Relaxed structures from a DFT study of the reaction CHC* → C2* + H* on Ru(0001) precovered with 5.9 N per nm²

They can include metastable forms and reference structures, such as a clean host or a free molecule. Learned potentials proposed many of the starting structures, and made any amorphous part.

A slab (N6Ru64), relaxed in rev-vdW-DF2 with the first 32 atoms held:
70
Lattice="10.8425 0 0 -5.4212 9.3898 0 0 0 22.5" pbc="T T F"
Ru 0 1.565 6
Ru 2.711 1.565 6
Ru 5.421 1.565 6
Ru 8.132 1.565 6
Ru -1.355 3.912 6
Ru 1.355 3.912 6
Ru 4.066 3.912 6
Ru 6.777 3.912 6
Ru -2.711 6.26 6
Ru 0 6.26 6
Ru 2.711 6.26 6
Ru 5.421 6.26 6
Ru -4.066 8.607 6
Ru -1.355 8.607 6
Ru 1.355 8.607 6
Ru 4.066 8.607 6
Ru 1.355 0.783 8.138
Ru 4.066 0.783 8.138
Ru 6.777 0.783 8.138
Ru 9.487 0.783 8.138
Ru 0 3.13 8.138
Ru 2.711 3.13 8.138
Ru 5.421 3.13 8.138
Ru 8.132 3.13 8.138
Ru -1.355 5.477 8.138
Ru 1.355 5.477 8.138
Ru 4.066 5.477 8.138
Ru 6.777 5.477 8.138
Ru -2.711 7.825 8.138
Ru 0 7.825 8.138
Ru 2.711 7.825 8.138
Ru 5.421 7.825 8.138
Ru 5.42 6.256 10.242
Ru -1.337 8.601 10.249
Ru 0 1.569 10.262
Ru 2.702 1.58 10.271
Ru 5.425 1.558 10.272
Ru 8.142 1.575 10.29
Ru -1.35 3.911 10.256
Ru 1.346 3.902 10.288
Ru 4.066 3.916 10.274
Ru 6.766 3.919 10.272
Ru -2.701 6.254 10.305
Ru -0.007 6.285 10.279
Ru 2.715 6.256 10.294
Ru -4.066 8.604 10.289
Ru 1.34 8.605 10.263
Ru 4.075 8.595 10.284
Ru 5.418 3.066 12.336
Ru 2.757 3.171 12.344
Ru 9.471 0.731 12.385
Ru 1.395 0.753 12.38
Ru 4.028 0.883 12.388
Ru 6.811 0.87 12.395
Ru 8.033 3.129 12.396
Ru 1.407 5.425 12.4
Ru 4.007 5.439 12.397
Ru 6.798 5.462 12.391
Ru -2.728 7.835 12.39
Ru 2.755 7.834 12.385
Ru 5.421 7.837 12.385
Ru 0.019 3.118 12.471
Ru -1.366 5.471 12.453
Ru 0.007 7.862 12.516
N 5.406 6.245 13.442
N 0.024 1.437 13.474
N -1.479 3.86 13.512
N 0.11 6.178 13.531
N -1.501 8.732 13.504
N 1.539 8.728 13.514
